Relaxed structures from a DFT study of the reaction Cl* + H* → HCl(g) (recombinative desorption) at the two atoms of one dimer (Si-Cl and Si-H) on otherwise clean Si(001)-2×1, strained by −3.0% in its plane

They can include metastable forms and reference structures, such as a clean host or a free molecule. Learned potentials proposed many of the starting structures, and made any amorphous part.

A slab (ClH33Si112), relaxed in r2SCAN+rVV10 with the first 64 atoms held:
146
Lattice="14.9135 0 0 0 14.9135 0 0 0 25" pbc="T T F"
H 1.864 0.753 6
H 5.593 0.753 6
H 9.321 0.753 6
H 13.049 0.753 6
H 1.864 2.975 6
H 5.593 2.975 6
H 9.321 2.975 6
H 13.049 2.975 6
H 1.864 4.482 6
H 5.593 4.482 6
H 9.321 4.482 6
H 13.049 4.482 6
H 1.864 6.704 6
H 5.593 6.704 6
H 9.321 6.704 6
H 13.049 6.704 6
H 1.864 8.21 6
H 5.593 8.21 6
H 9.321 8.21 6
H 13.049 8.21 6
H 1.864 10.432 6
H 5.593 10.432 6
H 9.321 10.432 6
H 13.049 10.432 6
H 1.864 11.938 6
H 5.593 11.938 6
H 9.321 11.938 6
H 13.049 11.938 6
H 1.864 14.16 6
H 5.593 14.16 6
H 9.321 14.16 6
H 13.049 14.16 6
Si 1.864 1.864 6.993
Si 5.593 1.864 6.993
Si 9.321 1.864 6.993
Si 13.049 1.864 6.993
Si 1.864 5.593 6.993
Si 5.593 5.593 6.993
Si 9.321 5.593 6.993
Si 13.049 5.593 6.993
Si 1.864 9.321 6.993
Si 5.593 9.321 6.993
Si 9.321 9.321 6.993
Si 13.049 9.321 6.993
Si 1.864 13.049 6.993
Si 5.593 13.049 6.993
Si 9.321 13.049 6.993
Si 13.049 13.049 6.993
Si 0 1.864 8.38
Si 3.728 1.864 8.38
Si 7.457 1.864 8.38
Si 11.185 1.864 8.38
Si 0 5.593 8.38
Si 3.728 5.593 8.38
Si 7.457 5.593 8.38
Si 11.185 5.593 8.38
Si 0 9.321 8.38
Si 3.728 9.321 8.38
Si 7.457 9.321 8.38
Si 11.185 9.321 8.38
Si 0 13.049 8.38
Si 3.728 13.049 8.38
Si 7.457 13.049 8.38
Si 11.185 13.049 8.38
Si 3.749 0 9.769
Si 7.394 0 9.771
Si 11.198 0 9.77
Si 14.85 0 9.769
Si 3.785 3.726 9.766
Si 7.441 3.728 9.767
Si 11.241 3.728 9.774
Si 14.892 3.728 9.765
Si 3.747 7.457 9.765
Si 7.4 7.457 9.764
Si 11.22 7.457 9.759
Si 14.854 7.457 9.77
Si 3.785 11.187 9.766
Si 7.441 11.186 9.767
Si 11.241 11.185 9.774
Si 14.892 11.186 9.766
Si 9.311 7.456 11.041
Si 1.841 0 11.064
Si 9.291 -0.001 11.073
Si 1.884 3.728 11.063
Si 9.339 3.735 11.078
Si 1.844 7.457 11.066
Si 1.884 11.186 11.063
Si 9.34 11.18 11.079
Si 13.018 0 11.247
Si 5.618 3.718 11.235
Si 13.077 3.73 11.247
Si 5.569 7.457 11.237
Si 5.618 11.195 11.235
Si 13.077 11.183 11.247
Si 5.565 0 11.253
Si 13.028 7.457 11.251
Si 1.864 1.865 12.426
Si 9.32 1.866 12.44
Si 1.867 5.591 12.428
Si 9.366 5.613 12.416
Si 1.867 9.323 12.428
Si 9.366 9.3 12.415
Si 1.865 13.049 12.426
Si 9.321 13.048 12.443
Si 5.596 1.866 12.685
Si 13.051 1.864 12.677
Si 5.574 5.585 12.653
Si 13.049 5.588 12.681
Si 5.573 9.328 12.653
Si 13.049 9.325 12.682
Si 5.596 13.048 12.684
Si 13.052 13.049 12.676
Si 7.547 5.619 13.908
Si 7.547 9.295 13.907
Si 0.089 1.745 13.979
Si 7.544 1.74 14
Si 3.639 1.985 13.978
Si 11.102 1.975 13.985
Si 3.642 5.47 13.98
Si 11.093 5.526 13.977
Si 0.09 5.708 13.975
Si 0.09 9.202 13.976
Si 3.641 9.446 13.98
Si 11.092 9.387 13.976
Si 3.64 12.931 13.978
Si 11.104 12.938 13.987
Si 0.09 13.165 13.979
Si 7.543 13.175 14.002
Si 2.737 0.001 14.721
Si 10.195 0 14.734
Si 0.994 3.728 14.722
Si 8.509 3.691 14.735
Si 2.748 7.458 14.721
Si 0.995 11.182 14.722
Si 8.508 11.223 14.735
Si 8.207 7.457 15.182
Si 10.597 7.457 15.187
Si 7.991 0.001 15.534
Si 3.198 3.727 15.52
Si 10.704 3.746 15.498
Si 0.545 7.455 15.509
Si 3.198 11.189 15.52
Si 10.703 11.167 15.498
Si 0.535 14.912 15.515
H 11.098 7.458 16.592
Cl 7.342 7.457 17.07

A slab (ClH33Si112), relaxed in r2SCAN+rVV10 with the first 64 atoms held:
146
Lattice="14.9135 0 0 0 14.9135 0 0 0 25" pbc="T T F"
H 1.864 0.753 6
H 5.593 0.753 6
H 9.321 0.753 6
H 13.049 0.753 6
H 1.864 2.975 6
H 5.593 2.975 6
H 9.321 2.975 6
H 13.049 2.975 6
H 1.864 4.482 6
H 5.593 4.482 6
H 9.321 4.482 6
H 13.049 4.482 6
H 1.864 6.704 6
H 5.593 6.704 6
H 9.321 6.704 6
H 13.049 6.704 6
H 1.864 8.21 6
H 5.593 8.21 6
H 9.321 8.21 6
H 13.049 8.21 6
H 1.864 10.432 6
H 5.593 10.432 6
H 9.321 10.432 6
H 13.049 10.432 6
H 1.864 11.938 6
H 5.593 11.938 6
H 9.321 11.938 6
H 13.049 11.938 6
H 1.864 14.16 6
H 5.593 14.16 6
H 9.321 14.16 6
H 13.049 14.16 6
Si 1.864 1.864 6.993
Si 5.593 1.864 6.993
Si 9.321 1.864 6.993
Si 13.049 1.864 6.993
Si 1.864 5.593 6.993
Si 5.593 5.593 6.993
Si 9.321 5.593 6.993
Si 13.049 5.593 6.993
Si 1.864 9.321 6.993
Si 5.593 9.321 6.993
Si 9.321 9.321 6.993
Si 13.049 9.321 6.993
Si 1.864 13.049 6.993
Si 5.593 13.049 6.993
Si 9.321 13.049 6.993
Si 13.049 13.049 6.993
Si 0 1.864 8.38
Si 3.728 1.864 8.38
Si 7.457 1.864 8.38
Si 11.185 1.864 8.38
Si 0 5.593 8.38
Si 3.728 5.593 8.38
Si 7.457 5.593 8.38
Si 11.185 5.593 8.38
Si 0 9.321 8.38
Si 3.728 9.321 8.38
Si 7.457 9.321 8.38
Si 11.185 9.321 8.38
Si 0 13.049 8.38
Si 3.728 13.049 8.38
Si 7.457 13.049 8.38
Si 11.185 13.049 8.38
Si 3.792 0 9.77
Si 7.442 0 9.769
Si 11.249 0 9.77
Si 14.893 0 9.769
Si 3.749 3.728 9.764
Si 7.401 3.729 9.774
Si 11.2 3.727 9.767
Si 14.856 3.727 9.766
Si 3.788 7.457 9.769
Si 7.424 7.457 9.76
Si 11.243 7.457 9.764
Si 14.896 7.457 9.766
Si 3.75 11.186 9.764
Si 7.401 11.185 9.774
Si 11.202 11.186 9.766
Si 14.857 11.187 9.767
Si 9.333 7.455 11.044
Si 1.887 0.001 11.063
Si 9.349 -0.001 11.069
Si 1.844 3.729 11.062
Si 9.302 3.732 11.079
Si 1.886 7.458 11.066
Si 1.844 11.187 11.063
Si 9.304 11.177 11.078
Si 5.624 0 11.247
Si 5.563 3.729 11.245
Si 13.023 3.719 11.237
Si 13.074 7.457 11.24
Si 5.563 11.185 11.245
Si 13.023 11.194 11.237
Si 13.077 0 11.253
Si 5.615 7.457 11.25
Si 1.864 1.866 12.425
Si 9.321 1.861 12.44
Si 1.865 5.592 12.428
Si 9.287 5.611 12.418
Si 1.866 9.324 12.428
Si 9.287 9.3 12.419
Si 9.323 13.047 12.436
Si 1.865 13.05 12.427
Si 5.591 1.865 12.676
Si 13.045 1.866 12.684
Si 5.591 5.588 12.678
Si 13.066 5.585 12.658
Si 5.591 9.327 12.677
Si 13.066 9.329 12.657
Si 13.046 13.048 12.684
Si 5.592 13.05 12.676
Si 11.097 5.626 13.923
Si 11.098 9.289 13.923
Si 3.639 1.749 13.977
Si 11.097 1.74 13.999
Si 0.089 1.981 13.978
Si 7.538 1.979 13.987
Si 0.089 5.467 13.978
Si 7.55 5.515 13.966
Si 3.64 5.712 13.979
Si 3.642 9.205 13.98
Si 0.09 9.443 13.977
Si 7.549 9.402 13.967
Si 0.089 12.928 13.979
Si 7.542 12.937 13.982
Si 3.64 13.168 13.979
Si 11.097 13.175 13.997
Si 8.447 0.002 14.732
Si 2.735 3.731 14.722
Si 10.136 3.693 14.736
Si 0.988 7.455 14.712
Si 2.739 11.185 14.726
Si 10.136 11.223 14.735
Si 0.993 14.911 14.719
Si 8.06 7.458 15.146
Si 10.454 7.458 15.216
Si 3.195 0.002 15.514
Si 10.65 0 15.533
Si 0.532 3.724 15.519
Si 7.94 3.747 15.502
Si 3.186 7.458 15.513
Si 0.534 11.185 15.519
Si 7.941 11.171 15.502
H 11.03 7.458 16.59
Cl 7.271 7.457 17.067
